Relaxed structures from a DFT study of these cases:
- a Si dangling bond (backed by one Ge, one O and one Si) with added NH2 near the interface of HfO2/SiO2 on Si0.75Ge0.25(001) strained to Si
- a Si dangling bond (backed by one Ge, one O and one Si) near the interface of HfO2/SiO2 on Si0.75Ge0.25(001) strained to Si

They can include metastable forms and reference structures, such as a clean host or a free molecule. Learned potentials proposed many of the starting structures, and made any amorphous part.

A periodic cell (Ge22H5Hf33NO130Si100), relaxed in HSE06:
291
Lattice="10.8885 0 0 0 10.8885 0 1.0626 -0.3853 38.1647" pbc="T T T"
O 2.846 2.75 0.102
Si 4.047 3.848 0.239
O 8.316 8.126 0.153
Si 9.479 9.26 0.217
Si 1.599 1.734 0.34
Si 2 7.057 0.3
Si 4.068 9.383 0.292
Si 7.206 6.976 0.415
Si 7.497 1.792 0.506
Si 9.132 3.555 0.507
Si 0.246 8.129 1.511
Ge 2.828 0.046 1.558
Si 8.513 0.039 1.644
Si 5.674 2.764 1.626
Si 3.068 5.498 1.641
Ge 5.585 8.171 1.64
Ge 8.3 5.379 1.747
Ge 0.064 2.74 1.772
Si 4.295 1.364 2.95
Ge 1.556 4.202 2.996
Si 9.811 6.778 2.967
Si 1.518 9.51 2.981
Ge 7.018 9.604 2.976
Si 6.913 4.08 3.146
Si 4.334 6.792 3.117
Si 9.764 1.278 3.182
Ge 8.402 8.147 4.349
Si 5.612 0.03 4.378
Ge 2.928 2.727 4.358
Si 8.346 2.702 4.429
Si 0.201 5.493 4.435
Si 2.912 8.187 4.372
Si 5.648 5.462 4.521
Si 0.257 10.83 4.476
Si 1.587 1.357 5.804
Si 6.976 1.355 5.751
Si 4.254 4.094 5.786
Si 9.736 4.083 5.778
Si 1.566 6.838 5.751
Si 7.041 6.82 5.826
Si 4.286 9.536 5.769
Si 9.739 9.506 5.775
Ge 8.354 -0.009 7.135
Ge 5.609 2.703 7.139
Si 2.967 0.031 7.161
Si 0.209 2.721 7.158
Ge 2.903 5.47 7.161
Si 8.412 5.461 7.165
Ge 11.067 8.129 7.163
Si 5.656 8.184 7.165
Si 9.737 1.358 8.52
Si 1.542 4.091 8.547
Ge 7 4.106 8.527
Si 4.316 6.809 8.541
Ge 1.57 9.547 8.527
Si 4.293 1.357 8.583
Si 9.722 6.785 8.597
Si 7.006 9.524 8.561
Si 5.688 0.015 9.932
Si 11.035 -0.023 9.89
Ge 8.353 2.686 9.939
Si 2.952 2.781 9.895
Si 11.095 5.434 9.945
Si 5.636 5.455 9.928
Si 8.361 8.173 9.937
Ge 2.96 8.164 9.952
Si 1.558 1.362 11.1
Si 4.322 4.104 11.344
Si 9.696 4.1 11.272
Si 1.558 6.793 11.322
Si 6.983 6.815 11.272
Si 4.371 9.549 11.287
Si 9.698 9.531 11.344
Si 6.999 1.33 11.394
Ge 2.955 0.095 12.507
Ge 11.042 2.607 12.496
Si 2.986 5.518 12.68
Ge 8.329 5.467 12.68
Ge 5.679 8.167 12.739
Si 11.085 8.162 12.677
Si 8.336 -0.038 12.79
Si 5.667 2.724 12.76
Ge 1.561 4.02 13.795
Si 1.637 9.576 13.868
Si 4.288 1.326 14.073
Si 9.763 1.311 14.057
Si 9.729 6.833 14.074
Si 6.996 4.097 14.159
Si 4.226 6.898 14.181
Ge 7.031 9.504 14.332
Si 2.624 2.493 15.208
Si 10.982 5.211 15.152
Si 0.54 0.165 15.282
Si 8.75 2.991 15.315
Si 3.256 8.765 15.342
Si 5.833 5.745 15.441
Si 5.054 10.403 15.379
Si 8.238 7.816 15.623
O 1.565 1.36 15.714
O 9.876 4.114 15.765
O 7.045 6.741 15.892
N 1.248 5.988 16.136
H 2.116 5.511 16.318
O 2.998 3.314 16.564
O 8.209 2.217 16.652
O 11.185 10.256 16.703
H 5.301 -0.06 16.786
O 2.507 8.711 16.837
O 5.104 5.38 16.859
H 1.043 6.637 16.875
O 8.881 8.06 17.122
Si 1.274 9.382 17.671
O 6.476 3.534 18.036
Si 7.867 2.715 18.149
Si 2.577 3.345 18.125
O 10.044 5.909 18.16
O 1.065 3.941 18.299
Si 5.31 4.626 18.264
O 11.228 8.22 18.315
Si 9.777 7.495 18.355
O 2.679 1.859 18.72
O 9.217 3.479 18.658
O 3.826 4.177 18.773
Si 10.498 4.487 18.822
O 1.913 10.248 18.875
O 7.463 1.495 19.105
O 5.931 5.55 19.441
Si 2.05 0.749 19.692
O 9.027 7.754 19.791
O 0.559 1.289 20.063
O 6.66 10.077 20.129
Si 7.526 0.55 20.4
O 10.695 4.749 20.39
O 9.12 0.265 20.601
O 2.919 0.581 21.034
Si 6.362 5.189 20.962
Si 10.378 1.039 21.22
O 7.801 4.539 21.255
Si 9.188 7.99 21.39
Hf 5.983 8.803 21.453
O 5.256 4.169 21.598
O 6.357 6.665 21.654
O 7.061 1.211 21.79
O 3.229 5.769 21.832
O 10.343 8.952 21.781
Hf 9.691 4.466 21.997
O 4.139 8.236 22.043
O 10.017 2.418 22.064
O 9.302 6.579 22.235
O 7.836 8.559 22.196
O 2.834 3.156 22.337
O 1.544 7.717 22.313
Si 3.867 4.379 22.359
O 11.028 0.285 22.499
Si 3.002 7.199 22.534
O 5.403 10.264 22.735
Hf 3.122 1.044 22.945
O 11.26 4.811 23.315
Hf 0.686 9.244 23.296
O 2.582 9.966 23.447
Hf 7.559 6.638 23.484
Hf 6.566 0.854 23.681
O 4.879 1.944 23.734
O 1.569 1.827 23.886
O 3.822 4.611 24.012
O 6.453 5.014 23.986
Hf 10.422 1.549 24.117
O 8.837 4.87 24.108
O 8.391 1.989 24.163
O 3.335 7.22 24.206
O 5.865 7.612 24.206
Hf 1.827 3.837 24.341
Hf 4.432 9.2 24.286
O 11.447 7.834 24.823
Hf 10.408 6.039 24.891
O 8.709 7.442 24.943
O 10.627 10.616 24.897
O 6.208 10.16 25.051
O 3.699 0.338 25.227
Hf 7.482 3.612 25.177
Hf 5.027 5.923 25.153
O 10.99 3.069 25.424
O 1.36 5.49 25.619
O 6.56 1.681 25.687
Hf 4.524 2.192 25.87
O 2.7 3.011 26.054
O 5.569 4.012 26.092
Hf 2.143 7.32 26.172
O 3.696 8.779 26.185
O 6.684 6.269 26.491
O 3.74 6.03 26.67
O 8.597 9.767 26.681
O 9.771 5.999 26.767
Hf 6.814 -0.244 26.913
Hf 8.287 7.581 26.944
O 1.446 0.774 27.018
O 1.269 9.122 27.035
Hf 10.515 10.428 26.952
O 7.972 3.754 27.072
Hf 3.008 10.472 27.073
O 9.918 1.456 27.204
Hf 0.925 2.711 27.323
O 4.681 0.897 27.508
O 6.493 8.824 27.722
Hf 6.498 4.918 28.06
O 1.931 6.902 28.228
O 9.963 7.933 28.182
O 7.25 1.139 28.341
O 10.374 3.913 28.362
Hf 8.861 2.497 28.541
O 2.23 3.784 28.48
O 4.898 3.678 28.629
Hf 3.366 5.469 28.653
O 8.012 6.173 28.707
Hf 9.944 5.857 28.908
O 5.205 6.396 29.006
O 2.761 9.717 29.035
O 10.612 10.326 29.03
Hf 0.82 8.508 29.138
Hf 5.586 1.88 29.363
O 0.912 1.866 29.519
O 7.288 3.463 29.57
Hf 5.76 8.332 29.552
O 5.396 10.482 29.809
O 3.721 1.505 30.057
O 11.054 6.933 30.272
O 9.257 1.866 30.427
Hf 2.348 2.967 30.362
O 2.886 5.101 30.536
O 7.37 8.212 30.536
Hf 10.884 0.481 30.743
Hf 3.601 10.364 30.684
O 9.534 4.641 30.917
O 0.892 9.352 31.045
O 4.405 8.479 31.056
O 5.847 2.489 31.405
Hf 7.921 3.233 31.561
O 1.939 0.839 31.76
O 1.057 3.679 31.823
Si 10.577 4.486 32.13
Si 7.708 8.402 32.101
O 3.504 3.381 32.221
O 7.067 4.916 32.246
Hf 11.154 7.858 32.304
O 9.873 0.091 32.436
O 2.392 7.207 32.42
O 9.166 7.84 32.358
O 7.461 9.946 32.482
Hf 2.511 5.18 32.618
Si 4.823 2.591 32.673
O 7.809 1.699 32.794
O 11.236 5.803 32.774
O 6.503 7.584 32.916
O 3.207 9.833 32.86
O 4.243 1.111 33.035
Si 8.406 0.24 33.087
Si 2.736 0.466 33.149
O 4.728 5.947 33.103
Hf 4.051 7.946 33.124
O 9.77 3.574 33.237
Si 6.375 5.935 33.253
O 5.422 3.3 34.013
O 11.181 8.703 34.098
O 1.914 0.774 34.465
O 2.439 5.191 34.577
O 8.262 0.054 34.708
O 7.184 5.836 34.665
Si 9.981 3.417 34.897
O 3.416 7.599 34.978
O 11.506 2.87 35.24
O 8.794 2.483 35.427
O 9.624 4.892 35.437
O 9.261 7.446 35.41
O 3.483 2.515 35.494
Si 5.107 2.773 35.539
Si 10.755 8.12 35.531
Si 1.952 1.94 35.599
Si 8.483 6.045 35.627
Si 2.442 6.437 35.601
Si 7.803 1.224 35.721
O 6.193 1.549 35.662
O 11.825 6.966 35.883
O 5.44 3.757 36.797
O 10.811 9.186 36.785
O 1.866 1.239 37.054
O 2.845 5.862 37.069
O 7.866 5.974 37.124
O 8.111 0.764 37.227
H 5.783 9.574 37.252
H 10.683 3.603 37.35
O 4.013 7.908 37.984
